Relaxed surfaces of Zr3Bi (Cmcm)

Miller indices refer to the conventional cell with roughly a = 4.3 Å, b = 20.2 Å, c = 4.3 Å. A slab's termination, or an adsorbate's site, needn't be the most stable one. Unless it was free, the lattice is the bulk crystal's, which may come from another functional.

A (010) slab (2 Bi and 6 Zr atoms), relaxed in r2SCAN:
8
Lattice="4.2385 0 0 0 4.2483 0 0 0 23.3187" pbc="T T F"
Bi 2.119 3.186 7.925
Zr 0 1.062 8.118
Zr 2.119 1.062 10.45
Zr 0 3.186 10.421
Zr 0 1.062 12.897
Zr 2.119 3.186 12.869
Zr 0 3.186 15.201
Bi 2.119 1.062 15.394

A (010) slab with H added as an adsorbate (4 Bi, 1 H and 12 Zr atoms), relaxed in r2SCAN with the first 8 atoms held:
17
Lattice="4.2385 4.2483 0 -4.2385 4.2483 0 0 0 23.3187" pbc="T T F"
Bi -2.119 3.186 6.675
Bi 2.119 3.186 6.675
Zr 0 1.062 6.868
Zr 0 5.31 6.868
Zr 0 3.186 9.171
Zr -2.119 5.31 9.2
Zr 2.119 5.31 9.2
Zr 0 7.434 9.171
Zr 0.008 0.931 11.627
Zr -1.99 3.186 11.61
Zr 1.998 3.188 11.611
Zr 0.008 5.442 11.634
Zr -0.024 7.43 13.984
Bi -2.08 5.261 14.079
Bi 2.165 5.358 14.087
Zr 0.133 3.189 14.247
H -0.713 3.186 15.92

A (010) slab (4 Bi and 12 Zr atoms), relaxed in r2SCAN with the first 8 atoms held:
16
Lattice="4.2385 4.2483 0 -4.2385 4.2483 0 0 0 23.3187" pbc="T T F"
Bi -2.119 3.186 6.675
Bi 2.119 3.186 6.675
Zr 0 1.062 6.868
Zr 0 5.31 6.868
Zr 0 3.186 9.171
Zr -2.119 5.31 9.2
Zr 2.119 5.31 9.2
Zr 0 7.434 9.171
Zr -0.001 1.061 11.64
Zr -2.119 3.187 11.617
Zr 2.119 3.185 11.616
Zr 0.001 5.309 11.64
Zr 0.003 3.186 13.95
Zr -0.003 7.434 13.95
Bi -2.119 5.308 14.133
Bi 2.119 5.312 14.135
